Relaxed structures from a DFT study of F on C's site at the Si core of the basal 30° Shockley partial in SiC (P63mc)

They can include metastable forms and reference structures, such as a clean host or a free molecule. Learned potentials proposed many of the starting structures, and made any amorphous part.

The defect in the perfect supercell (C447FSi448, charge -1), relaxed in r2SCAN:
896
Lattice="18.6574 -20.1532 -1.5388 18.6574 20.1532 1.5388 0 0 12.3107" pbc="T T T"
Si 17.963 -17.527 0.006
C 17.777 -15.663 0.02
Si 15.996 -15.098 -0.006
Si 21.33 -15.084 0.024
C 15.991 -13.207 -0.005
C 21.327 -13.2 0.014
Si 14.216 -12.588 -0.005
Si 19.545 -12.578 0.001
Si 24.874 -12.593 0.007
C 14.214 -10.691 -0.002
C 19.547 -10.683 0.001
C 24.876 -10.697 0.004
Si 10.663 -10.077 -0.001
Si 15.991 -10.068 0
Si 21.324 -10.067 0.004
Si 26.652 -10.076 0.004
C 10.661 -8.187 0.001
C 15.991 -8.178 0.001
C 21.324 -8.178 0.002
C 26.654 -8.187 0.001
Si 7.108 -7.56 0.001
Si 12.437 -7.554 0.001
Si 23.101 -7.551 0.002
Si 28.431 -7.558 0.001
Si 17.768 -7.549 0.001
C 7.107 -5.665 0.003
C 12.436 -5.659 0.002
C 17.768 -5.654 0.001
C 23.101 -5.657 0
C 28.431 -5.663 -0.001
Si 5.33 -5.044 0.003
Si 10.659 -5.037 0.003
Si 15.991 -5.034 0.001
Si 21.324 -5.034 0.001
Si 26.656 -5.036 -0.001
Si 31.985 -5.045 -0.002
C 5.328 -3.155 0.006
C 31.985 -3.158 -0.003
C 10.658 -3.148 0.005
C 15.991 -3.146 0.002
C 21.324 -3.145 0
C 26.656 -3.149 -0.002
Si 3.55 -2.527 0.004
Si 8.88 -2.518 0.006
Si 14.213 -2.517 0.003
Si 19.547 -2.516 0.001
Si 24.881 -2.516 -0.001
Si 30.212 -2.517 -0.004
C 35.495 -0.742 -0.011
C 3.546 -0.631 0.011
C 8.88 -0.624 0.009
C 14.213 -0.623 0.004
C 19.547 -0.622 0.001
C 24.881 -0.622 -0.002
C 30.216 -0.624 -0.005
Si 5.32 0 0.012
Si 10.656 0 0.007
Si 15.991 0 0.003
Si 21.325 0.001 0
Si 18.656 -20.145 1.535
C 15.116 -15.736 1.526
C 13.331 -13.224 1.534
C 18.665 -13.199 1.546
C 23.989 -13.22 1.548
Si 16.882 -12.585 1.537
C 11.551 -10.699 1.538
C 16.881 -10.688 1.538
C 22.214 -10.687 1.545
Si 13.327 -10.073 1.538
Si 18.658 -10.065 1.54
Si 23.989 -10.071 1.544
C 7.996 -8.19 1.54
C 13.326 -8.183 1.539
C 18.657 -8.176 1.54
C 23.99 -8.182 1.541
C 29.318 -8.191 1.54
Si 9.773 -7.557 1.54
Si 15.102 -7.551 1.54
Si 25.766 -7.554 1.54
Si 20.434 -7.549 1.541
C 9.771 -5.662 1.541
C 15.102 -5.656 1.54
C 20.434 -5.655 1.54
C 25.767 -5.66 1.538
C 31.096 -5.669 1.537
Si 7.994 -5.039 1.542
Si 13.325 -5.035 1.541
Si 18.657 -5.033 1.54
Si 23.99 -5.035 1.539
Si 29.321 -5.038 1.537
C 7.993 -3.15 1.544
C 29.322 -3.15 1.535
C 13.324 -3.147 1.542
C 18.657 -3.145 1.54
C 23.99 -3.147 1.538
Si 6.215 -2.519 1.545
Si 11.546 -2.517 1.543
Si 16.88 -2.516 1.541
Si 22.214 -2.516 1.538
Si 27.547 -2.517 1.536
Si 32.878 -2.521 1.534
C 0.875 -0.632 1.516
C 6.214 -0.625 1.549
C 11.546 -0.623 1.545
C 16.88 -0.622 1.541
C 22.214 -0.622 1.538
C 27.548 -0.623 1.535
C 32.894 -0.62 1.529
Si 2.66 0.008 1.542
Si 7.989 0.001 1.548
Si 13.323 0 1.543
Si 18.658 0 1.54
Si 23.992 0.001 1.537
Si 29.329 0.002 1.532
Si 34.685 0 1.518
C 13.324 1.888 1.544
C 18.657 1.888 1.54
C 23.991 1.888 1.536
C 29.328 1.89 1.532
C 34.782 1.9 1.488
Si 9.767 2.519 1.547
Si 15.101 2.518 1.542
Si 20.436 2.518 1.538
Si 25.771 2.519 1.534
Si 31.113 2.518 1.523
C 9.77 4.413 1.546
C 15.101 4.411 1.541
C 20.435 4.411 1.538
C 25.767 4.413 1.534
C 31.102 4.416 1.53
Si 7.991 5.038 1.548
Si 13.324 5.035 1.543
Si 18.658 5.033 1.539
Si 23.992 5.035 1.536
Si 29.327 5.036 1.532
C 7.994 6.927 1.546
C 13.325 6.922 1.542
C 18.657 6.921 1.539
C 23.99 6.923 1.537
C 29.322 6.927 1.535
Si 11.547 7.554 1.543
Si 16.88 7.551 1.54
Si 22.213 7.552 1.538
Si 27.546 7.556 1.536
C 11.548 9.448 1.542
C 16.88 9.443 1.54
C 22.213 9.446 1.539
C 27.543 9.452 1.538
Si 13.325 10.069 1.54
Si 18.658 10.065 1.539
Si 23.99 10.071 1.539
C 13.325 11.956 1.539
C 18.658 11.951 1.539
C 23.989 11.958 1.541
Si 15.102 12.583 1.538
Si 20.436 12.581 1.54
C 15.102 14.473 1.537
C 20.437 14.472 1.54
Si 18.657 15.084 1.538
C 18.654 16.968 1.533
Si 16.846 17.554 1.533
C 18.69 -18.262 1.575
Si 20.456 -17.634 1.592
C 20.44 -15.729 1.555
Si 18.666 -15.084 1.556
Si 22.213 -12.581 1.551
C 2.685 1.892 1.599
C 7.991 1.889 1.55
Si 4.444 2.523 1.567
C 4.444 4.421 1.557
Si 33.827 2.519 3.035
Si 17.782 -17.631 3.092
C 17.776 -15.729 3.077
Si 15.998 -15.116 3.073
Si 21.324 -15.109 3.095
C 15.995 -13.22 3.074
C 21.326 -13.215 3.086
Si 14.219 -12.594 3.074
Si 19.551 -12.575 3.082
Si 24.876 -12.593 3.086
C 14.216 -10.695 3.076
C 19.55 -10.682 3.079
C 24.877 -10.697 3.083
Si 10.663 -10.077 3.077
Si 15.992 -10.07 3.077
Si 21.325 -10.065 3.082
Si 26.653 -10.076 3.082
C 10.661 -8.187 3.078
C 15.991 -8.18 3.078
C 21.324 -8.177 3.08
C 26.654 -8.187 3.079
Si 7.107 -7.559 3.079
Si 12.437 -7.554 3.078
Si 23.101 -7.551 3.08
Si 28.43 -7.557 3.078
Si 17.768 -7.549 3.078
C 7.106 -5.664 3.081
C 12.436 -5.659 3.079
C 17.768 -5.654 3.079
C 23.101 -5.657 3.078
C 28.431 -5.663 3.076
Si 5.329 -5.041 3.081
Si 10.659 -5.037 3.08
Si 15.991 -5.034 3.079
Si 21.324 -5.034 3.078
Si 26.655 -5.036 3.076
Si 31.984 -5.042 3.075
C 5.328 -3.152 3.083
C 31.986 -3.153 3.073
C 10.658 -3.148 3.082
C 15.991 -3.145 3.08
C 21.324 -3.145 3.077
C 26.656 -3.149 3.075
Si 3.55 -2.519 3.084
Si 8.88 -2.518 3.084
Si 14.213 -2.517 3.081
Si 19.547 -2.516 3.078
Si 24.88 -2.516 3.076
Si 30.213 -2.517 3.073
C 3.545 -0.625 3.085
C 8.88 -0.623 3.087
C 14.213 -0.622 3.082
C 19.547 -0.622 3.079
C 24.88 -0.622 3.075
C 30.219 -0.622 3.07
C 35.545 -0.633 3.068
Si 5.324 0.002 3.089
Si 10.656 0 3.085
Si 15.99 0 3.08
Si 21.325 0.001 3.077
Si 26.66 0.001 3.073
Si 32.003 0.004 3.065
C 5.337 1.891 3.103
C 10.658 1.888 3.086
C 15.99 1.888 3.081
C 21.324 1.888 3.077
C 26.657 1.889 3.072
C 32.022 1.892 3.051
Si 7.107 2.52 3.094
Si 12.434 2.518 3.083
Si 17.768 2.518 3.079
Si 23.103 2.518 3.075
Si 28.438 2.519 3.068
C 7.108 4.416 3.089
C 12.435 4.412 3.082
C 17.768 4.411 3.079
C 23.101 4.412 3.075
C 28.434 4.414 3.07
Si 5.331 5.042 3.093
Si 10.658 5.036 3.084
Si 15.99 5.034 3.08
Si 21.325 5.034 3.077
Si 26.659 5.036 3.073
Si 31.995 5.035 3.068
C 10.659 6.924 3.083
C 15.991 6.921 3.079
C 21.324 6.922 3.077
C 26.656 6.926 3.075
Si 8.882 7.557 3.084
Si 14.213 7.552 3.08
Si 19.547 7.551 3.078
Si 24.88 7.554 3.076
Si 30.212 7.557 3.074
C 14.213 9.445 3.079
C 19.547 9.444 3.078
C 24.878 9.449 3.078
C 8.883 9.452 3.082
Si 10.66 10.074 3.08
Si 15.991 10.066 3.079
Si 21.324 10.068 3.078
Si 26.655 10.074 3.077
C 15.991 11.952 3.078
C 21.324 11.955 3.079
Si 12.438 12.591 3.078
Si 17.768 12.58 3.079
Si 23.1 12.59 3.079
C 17.767 14.471 3.079
C 23.1 14.484 3.08
Si 15.986 15.088 3.082
Si 21.323 15.103 3.08
C 15.984 16.965 3.086
C 21.323 16.992 3.082
Si 19.546 17.605 3.082
Si 18.653 -20.14 4.615
C 18.648 -18.255 4.628
C 15.105 -15.743 4.604
C 20.436 -15.731 4.63
Si 18.66 -15.1 4.614
C 13.329 -13.223 4.611
C 18.663 -13.205 4.613
C 23.988 -13.223 4.626
Si 16.883 -12.587 4.613
Si 22.211 -12.59 4.625
C 11.55 -10.698 4.615
C 16.882 -10.689 4.615
C 22.212 -10.693 4.621
Si 13.327 -10.074 4.615
Si 18.658 -10.066 4.616
Si 23.988 -10.073 4.621
C 7.996 -8.189 4.617
C 13.326 -8.183 4.616
C 18.657 -8.176 4.617
C 23.989 -8.184 4.619
C 29.318 -8.191 4.617
Si 9.772 -7.556 4.617
Si 15.102 -7.552 4.617
Si 25.766 -7.555 4.618
Si 20.434 -7.549 4.618
C 9.771 -5.661 4.619
C 15.102 -5.656 4.618
C 20.434 -5.655 4.617
C 25.766 -5.66 4.616
C 31.094 -5.668 4.613
Si 7.994 -5.038 4.62
Si 13.325 -5.035 4.618
Si 18.657 -5.033 4.617
Si 23.99 -5.035 4.616
Si 29.32 -5.038 4.614
C 29.321 -3.151 4.611
C 7.993 -3.15 4.622
C 13.324 -3.147 4.62
C 18.657 -3.145 4.617
C 23.99 -3.147 4.615
Si 6.215 -2.518 4.624
Si 11.546 -2.517 4.621
Si 16.88 -2.516 4.618
Si 22.214 -2.516 4.616
Si 27.546 -2.517 4.613
Si 32.876 -2.519 4.612
C 0.889 -0.627 4.609
C 6.214 -0.624 4.628
C 11.546 -0.623 4.623
C 16.88 -0.622 4.619
C 22.213 -0.622 4.616
C 27.547 -0.623 4.611
C 32.879 -0.626 4.608
Si 2.662 0.003 4.631
Si 7.99 0.001 4.627
Si 13.323 0 4.622
Si 18.658 0 4.618
Si 23.992 0.001 4.614
Si 29.329 0.001 4.608
Si 34.658 0.002 4.609
C 7.996 1.889 4.632
C 13.323 1.888 4.622
C 18.657 1.888 4.617
C 23.99 1.888 4.613
C 29.329 1.889 4.6
C 34.665 1.89 4.59
Si 4.445 2.521 4.644
Si 9.769 2.519 4.627
Si 15.101 2.518 4.62
Si 20.436 2.518 4.616
Si 25.77 2.519 4.611
Si 31.113 2.519 4.595
C 4.445 4.418 4.631
C 9.771 4.413 4.624
C 15.101 4.411 4.619
C 20.435 4.411 4.616
C 25.767 4.413 4.611
C 31.101 4.416 4.604
Si 7.993 5.038 4.627
Si 13.323 5.035 4.621
Si 18.658 5.033 4.617
Si 23.992 5.035 4.614
Si 29.326 5.036 4.609
C 7.995 6.927 4.624
C 13.325 6.922 4.62
C 18.657 6.921 4.617
C 23.99 6.923 4.615
C 29.322 6.927 4.612
Si 11.547 7.554 4.621
Si 16.88 7.551 4.618
Si 22.214 7.553 4.616
Si 27.546 7.556 4.614
C 11.548 9.448 4.619
C 16.881 9.444 4.617
C 22.213 9.446 4.617
C 27.543 9.452 4.616
Si 13.325 10.07 4.618
Si 18.658 10.067 4.617
Si 23.99 10.072 4.617
C 13.324 11.956 4.617
C 18.658 11.953 4.617
C 23.988 11.961 4.618
Si 15.101 12.583 4.618
Si 20.435 12.587 4.618
C 15.099 14.473 4.619
C 20.434 14.481 4.618
Si 18.656 15.101 4.616
C 18.657 16.989 4.616
Si 16.88 17.626 4.612
Si 20.418 -17.633 4.652
C 2.679 1.891 4.662
C 17.775 -15.712 6.14
C 15.992 -13.214 6.149
C 31.984 -3.157 6.148
C 30.21 -0.625 6.147
C 35.544 -0.639 6.142
Si 31.991 0.002 6.148
C 26.658 1.889 6.147
C 31.976 1.889 6.134
Si 28.441 2.518 6.144
Si 33.758 2.503 6.125
C 28.433 4.414 6.146
Si 26.659 5.036 6.15
Si 31.991 5.035 6.147
C 15.992 16.992 6.149
Si 17.711 -17.613 6.208
Si 15.994 -15.111 6.15
Si 21.315 -15.114 6.171
C 21.323 -13.219 6.163
Si 14.215 -12.59 6.151
Si 19.548 -12.579 6.152
Si 24.874 -12.594 6.164
C 14.214 -10.692 6.153
C 19.548 -10.684 6.154
C 24.876 -10.698 6.16
Si 10.661 -10.075 6.154
Si 15.992 -10.069 6.153
Si 21.324 -10.067 6.157
Si 26.652 -10.076 6.159
C 10.66 -8.185 6.155
C 15.991 -8.179 6.155
C 21.324 -8.178 6.157
C 26.653 -8.188 6.157
Si 7.108 -7.559 6.156
Si 12.437 -7.554 6.155
Si 23.101 -7.551 6.157
Si 28.43 -7.558 6.155
Si 17.768 -7.549 6.156
C 7.107 -5.664 6.158
C 12.436 -5.658 6.157
C 17.768 -5.654 6.156
C 23.101 -5.657 6.155
C 28.43 -5.664 6.153
Si 5.329 -5.04 6.159
Si 10.659 -5.037 6.158
Si 15.991 -5.034 6.156
Si 21.324 -5.033 6.156
Si 26.655 -5.037 6.154
Si 31.984 -5.043 6.151
C 5.329 -3.152 6.162
C 10.658 -3.148 6.16
C 15.991 -3.145 6.157
C 21.324 -3.145 6.155
C 26.655 -3.149 6.152
Si 3.551 -2.519 6.162
Si 8.88 -2.518 6.162
Si 14.213 -2.517 6.158
Si 19.547 -2.516 6.156
Si 24.88 -2.516 6.153
Si 30.21 -2.518 6.15
C 3.551 -0.626 6.169
C 8.878 -0.623 6.166
C 14.213 -0.622 6.16
C 19.547 -0.622 6.156
C 24.88 -0.623 6.152
Si 5.324 0.001 6.17
Si 10.655 0 6.163
Si 15.99 0 6.158
Si 21.326 0 6.155
Si 26.66 0.001 6.15
C 5.333 1.89 6.18
C 10.656 1.888 6.166
C 15.99 1.888 6.158
C 21.325 1.888 6.155
Si 7.103 2.519 6.172
Si 12.433 2.518 6.162
Si 17.768 2.517 6.157
Si 23.104 2.518 6.153
C 7.106 4.415 6.167
C 12.435 4.412 6.16
C 17.768 4.411 6.156
C 23.102 4.412 6.153
Si 5.327 5.04 6.17
Si 10.657 5.036 6.163
Si 15.99 5.034 6.157
Si 21.325 5.034 6.154
C 10.659 6.924 6.161
C 15.991 6.921 6.157
C 21.324 6.922 6.155
C 26.655 6.926 6.152
Si 8.882 7.557 6.162
Si 14.213 7.552 6.158
Si 19.547 7.551 6.155
Si 24.88 7.554 6.153
Si 30.211 7.557 6.152
C 14.214 9.445 6.157
C 19.547 9.444 6.155
C 24.878 9.449 6.155
C 8.884 9.452 6.16
Si 10.66 10.074 6.158
Si 15.992 10.067 6.156
Si 21.324 10.069 6.155
Si 26.655 10.075 6.154
C 15.992 11.953 6.155
C 21.324 11.957 6.156
Si 12.437 12.592 6.155
Si 17.768 12.585 6.154
Si 23.1 12.592 6.157
C 17.767 14.477 6.153
C 23.099 14.486 6.158
Si 15.99 15.106 6.152
Si 21.322 15.11 6.158
C 21.322 16.998 6.16
Si 19.544 17.633 6.155
C 34.617 1.848 7.627
C 18.704 -18.33 7.651
Si 20.412 -17.644 7.738
C 15.088 -15.714 7.683
C 20.426 -15.734 7.712
Si 18.656 -15.08 7.681
C 13.32 -13.211 7.689
C 18.661 -13.196 7.69
C 23.985 -13.224 7.703
Si 16.879 -12.582 7.688
Si 22.209 -12.585 7.699
C 11.546 -10.694 7.692
C 16.88 -10.686 7.692
C 22.212 -10.69 7.696
Si 13.325 -10.071 7.692
Si 18.657 -10.065 7.693
Si 23.988 -10.072 7.698
C 7.996 -8.189 7.695
C 13.325 -8.181 7.694
C 18.657 -8.176 7.694
C 23.989 -8.183 7.696
C 29.317 -8.192 7.694
Si 9.772 -7.556 7.695
Si 15.102 -7.551 7.694
Si 25.766 -7.555 7.695
Si 20.435 -7.549 7.696
C 9.771 -5.661 7.696
C 15.102 -5.656 7.695
C 20.435 -5.655 7.695
C 25.767 -5.66 7.694
C 31.094 -5.67 7.689
Si 7.994 -5.038 7.697
Si 13.325 -5.035 7.696
Si 18.657 -5.033 7.695
Si 23.99 -5.035 7.694
Si 29.32 -5.039 7.691
C 29.32 -3.152 7.689
C 7.993 -3.15 7.7
C 13.324 -3.147 7.697
C 18.657 -3.145 7.695
C 23.991 -3.147 7.693
Si 6.214 -2.518 7.702
Si 11.546 -2.518 7.699
Si 16.88 -2.516 7.696
Si 22.214 -2.516 7.694
Si 27.546 -2.517 7.691
Si 32.87 -2.525 7.689
C 0.888 -0.646 7.679
C 6.211 -0.623 7.71
C 11.546 -0.623 7.701
C 16.88 -0.622 7.697
C 22.214 -0.622 7.694
C 27.544 -0.624 7.689
C 32.867 -0.639 7.686
Si 2.653 0.004 7.71
Si 7.986 0.001 7.707
Si 13.323 0 7.699
Si 18.658 0 7.695
Si 23.993 0.001 7.692
Si 29.325 0.002 7.688
Si 34.642 -0.009 7.671
C 2.663 1.892 7.729
C 7.985 1.889 7.714
C 13.324 1.888 7.7
C 18.658 1.888 7.695
C 23.992 1.888 7.691
C 29.319 1.889 7.682
Si 4.429 2.52 7.716
Si 9.763 2.519 7.707
Si 15.101 2.518 7.697
Si 20.436 2.518 7.694
Si 25.773 2.518 7.689
Si 31.103 2.518 7.685
C 4.439 4.417 7.708
C 9.768 4.413 7.702
C 15.101 4.411 7.697
C 20.435 4.411 7.693
C 25.769 4.413 7.69
C 31.095 4.418 7.682
Si 7.99 5.037 7.705
Si 13.324 5.035 7.699
Si 18.658 5.033 7.695
Si 23.993 5.035 7.691
Si 29.324 5.037 7.686
C 7.994 6.926 7.702
C 13.325 6.922 7.697
C 18.658 6.92 7.694
C 23.99 6.923 7.692
C 29.319 6.929 7.69
Si 11.547 7.555 7.699
Si 16.88 7.551 7.695
Si 22.214 7.552 7.693
Si 27.545 7.557 7.691
C 11.548 9.449 7.697
C 16.881 9.443 7.695
C 22.213 9.446 7.694
C 27.542 9.453 7.693
Si 13.325 10.071 7.695
Si 18.658 10.067 7.694
Si 23.99 10.072 7.694
C 13.325 11.958 7.693
C 18.658 11.953 7.692
C 23.989 11.961 7.695
Si 15.102 12.587 7.692
Si 20.435 12.588 7.694
C 15.102 14.48 7.69
C 20.435 14.481 7.695
Si 18.656 15.102 7.69
C 18.657 16.986 7.686
Si 16.883 17.628 7.687
Si 17.431 -17.434 8.648
C 17.768 -15.697 9.23
Si 15.981 -15.081 9.22
Si 21.319 -15.096 9.242
C 15.986 -13.197 9.23
C 21.323 -13.206 9.235
Si 14.21 -12.583 9.228
Si 19.545 -12.575 9.233
Si 24.873 -12.594 9.24
C 14.212 -10.687 9.231
C 19.547 -10.681 9.233
C 24.876 -10.697 9.237
Si 10.661 -10.075 9.232
Si 15.99 -10.067 9.231
Si 21.323 -10.067 9.235
Si 26.652 -10.076 9.237
C 10.66 -8.185 9.234
C 15.991 -8.178 9.233
C 21.324 -8.178 9.235
C 26.654 -8.187 9.235
Si 7.108 -7.559 9.234
Si 12.437 -7.553 9.233
Si 23.101 -7.551 9.235
Si 28.43 -7.558 9.233
Si 17.768 -7.549 9.233
C 7.107 -5.664 9.236
C 12.436 -5.658 9.235
C 17.768 -5.654 9.234
C 23.101 -5.657 9.233
C 28.431 -5.664 9.231
Si 5.33 -5.042 9.236
Si 10.659 -5.037 9.236
Si 15.991 -5.034 9.234
Si 21.324 -5.033 9.233
Si 26.656 -5.037 9.232
Si 31.982 -5.049 9.228
C 5.328 -3.152 9.239
C 31.98 -3.166 9.224
C 10.658 -3.148 9.238
C 15.991 -3.146 9.235
C 21.324 -3.145 9.233
C 26.656 -3.149 9.231
Si 3.549 -2.521 9.24
Si 8.88 -2.518 9.239
Si 14.213 -2.517 9.236
Si 19.547 -2.516 9.234
Si 24.881 -2.516 9.232
Si 30.21 -2.518 9.227
C 8.88 -0.624 9.243
C 14.213 -0.623 9.237
C 19.547 -0.622 9.234
C 24.881 -0.623 9.231
C 30.209 -0.626 9.225
C 35.536 -0.645 9.223
Si 10.656 0 9.241
Si 15.991 0 9.236
Si 21.326 0 9.233
Si 26.661 0.001 9.229
Si 31.989 0.012 9.22
C 10.656 1.888 9.242
C 15.991 1.888 9.236
C 21.325 1.888 9.232
C 26.659 1.888 9.229
C 31.991 1.896 9.209
Si 12.433 2.518 9.239
Si 17.768 2.518 9.234
Si 23.104 2.518 9.231
Si 28.442 2.517 9.226
Si 33.833 2.538 9.197
C 7.1 4.414 9.245
C 12.435 4.412 9.238
C 17.768 4.411 9.234
C 23.102 4.412 9.231
C 28.435 4.414 9.227
Si 5.321 5.036 9.247
Si 10.657 5.036 9.24
Si 15.991 5.034 9.235
Si 21.325 5.034 9.232
Si 26.66 5.035 9.229
Si 31.98 5.048 9.222
C 10.659 6.924 9.238
C 15.991 6.921 9.235
C 21.324 6.922 9.232
C 26.656 6.925 9.23
Si 8.881 7.557 9.24
Si 14.213 7.552 9.236
Si 19.547 7.551 9.233
Si 24.88 7.554 9.231
Si 30.206 7.563 9.229
C 14.213 9.445 9.234
C 19.547 9.444 9.232
C 24.878 9.449 9.232
C 8.883 9.452 9.237
Si 10.659 10.074 9.236
Si 15.991 10.066 9.233
Si 21.324 10.068 9.232
Si 26.655 10.075 9.232
C 15.991 11.951 9.23
C 21.324 11.955 9.232
Si 12.437 12.591 9.231
Si 17.767 12.581 9.229
Si 23.1 12.59 9.234
C 17.765 14.47 9.225
C 23.1 14.484 9.236
Si 15.99 15.103 9.227
Si 21.323 15.107 9.235
C 15.99 16.988 9.225
C 21.323 16.994 9.237
Si 19.543 17.621 9.222
C 3.539 -0.62 9.255
Si 5.314 0.003 9.251
C 5.298 1.891 9.27
Si 7.084 2.519 9.255
F 18.406 -18.91 10.351
C 0.903 -0.74 10.733
C 15.117 -15.735 10.764
C 20.452 -15.661 10.795
Si 18.661 -15.09 10.777
C 13.329 -13.222 10.768
C 18.656 -13.196 10.768
C 23.986 -13.222 10.78
Si 16.879 -12.576 10.769
Si 22.209 -12.585 10.777
C 11.55 -10.698 10.77
C 16.88 -10.682 10.771
C 22.212 -10.689 10.775
Si 13.326 -10.07 10.771
Si 18.657 -10.064 10.772
Si 23.988 -10.072 10.776
C 7.996 -8.189 10.773
C 13.325 -8.181 10.772
C 18.657 -8.175 10.773
C 23.989 -8.183 10.774
C 29.318 -8.192 10.772
Si 9.772 -7.557 10.773
Si 15.102 -7.551 10.772
Si 25.766 -7.555 10.773
Si 20.435 -7.549 10.773
C 9.771 -5.661 10.774
C 15.102 -5.656 10.773
C 20.435 -5.655 10.773
C 25.767 -5.66 10.771
C 31.096 -5.67 10.77
Si 7.994 -5.039 10.775
Si 13.325 -5.036 10.774
Si 18.657 -5.033 10.773
Si 23.99 -5.035 10.772
Si 29.321 -5.039 10.77
C 7.993 -3.15 10.778
C 29.322 -3.151 10.768
C 13.324 -3.147 10.775
C 18.657 -3.145 10.773
C 23.991 -3.147 10.771
Si 6.214 -2.519 10.778
Si 11.547 -2.518 10.776
Si 16.88 -2.516 10.774
Si 22.214 -2.516 10.772
Si 27.547 -2.517 10.769
Si 32.865 -2.532 10.76
C 6.212 -0.625 10.784
C 11.547 -0.623 10.778
C 16.88 -0.622 10.774
C 22.214 -0.622 10.771
C 27.548 -0.623 10.768
C 32.862 -0.646 10.756
Si 2.632 0 10.799
Si 7.988 0 10.782
Si 13.323 0 10.777
Si 18.658 0 10.773
Si 23.993 0.001 10.77
Si 29.329 0.003 10.765
Si 34.635 -0.031 10.765
C 34.583 1.823 10.778
C 7.988 1.888 10.786
C 13.324 1.888 10.777
C 18.658 1.888 10.773
C 23.992 1.888 10.769
C 29.331 1.89 10.766
Si 4.382 2.52 10.821
Si 9.764 2.519 10.781
Si 15.101 2.518 10.775
Si 20.436 2.518 10.771
Si 25.772 2.518 10.768
Si 31.122 2.518 10.753
C 4.431 4.417 10.788
C 9.768 4.413 10.779
C 15.101 4.411 10.774
C 20.435 4.411 10.771
C 25.768 4.413 10.768
C 31.101 4.418 10.765
Si 7.989 5.037 10.781
Si 13.324 5.035 10.776
Si 18.658 5.033 10.772
Si 23.993 5.035 10.769
Si 29.327 5.036 10.766
C 7.993 6.927 10.779
C 13.325 6.922 10.775
C 18.658 6.92 10.772
C 23.99 6.923 10.77
C 29.32 6.928 10.768
Si 11.547 7.554 10.776
Si 16.88 7.551 10.773
Si 22.214 7.552 10.771
Si 27.545 7.556 10.77
C 11.548 9.448 10.775
C 16.88 9.443 10.772
C 22.213 9.445 10.771
C 27.542 9.452 10.771
Si 13.324 10.069 10.773
Si 18.658 10.066 10.771
Si 23.99 10.07 10.771
C 13.324 11.956 10.771
C 18.657 11.951 10.77
C 23.99 11.958 10.771
Si 15.101 12.582 10.768
Si 20.435 12.583 10.771
C 15.099 14.47 10.763
C 20.435 14.473 10.771
Si 18.653 15.087 10.762
C 18.652 16.963 10.753
Si 16.878 17.616 10.764
Si 18.663 20.123 10.758
C 2.567 1.9 10.875
Si 20.342 -17.525 10.952
Si 26.661 0.001 12.307
Si 32.001 0.004 12.299
C 5.319 1.889 12.333
C 10.657 1.888 12.318
C 15.991 1.888 12.313
C 21.324 1.888 12.31
C 26.66 1.889 12.306
C 32.003 1.892 12.307
Si 7.096 2.52 12.323
Si 12.434 2.518 12.316
Si 17.768 2.518 12.312
Si 23.103 2.518 12.308
Si 28.443 2.518 12.302
Si 33.803 2.508 12.3
C 7.102 4.415 12.321
C 12.435 4.412 12.315
C 17.768 4.411 12.311
C 23.102 4.412 12.308
C 28.434 4.414 12.305
Si 5.322 5.04 12.323
Si 10.657 5.036 12.317
Si 15.991 5.034 12.313
Si 21.325 5.034 12.31
Si 26.659 5.036 12.307
Si 31.996 5.035 12.302
C 10.659 6.924 12.316
C 15.991 6.921 12.312
C 21.324 6.922 12.31
C 26.656 6.925 12.308
Si 8.881 7.557 12.317
Si 14.213 7.552 12.313
Si 19.547 7.551 12.311
Si 24.88 7.554 12.309
Si 30.211 7.558 12.307
C 14.213 9.445 12.312
C 19.547 9.443 12.31
C 24.878 9.449 12.31
C 8.883 9.452 12.315
Si 10.659 10.074 12.313
Si 15.991 10.066 12.311
Si 21.324 10.067 12.31
Si 26.655 10.074 12.31
C 15.99 11.951 12.309
C 21.325 11.954 12.31
Si 12.438 12.59 12.31
Si 17.768 12.579 12.309
Si 23.103 12.585 12.311
C 17.767 14.468 12.307
C 23.106 14.476 12.313
Si 15.986 15.087 12.3
Si 21.33 15.089 12.311
C 15.979 16.962 12.293
C 21.336 16.966 12.313
Si 19.559 17.555 12.28
Si 18.616 19.825 13.781
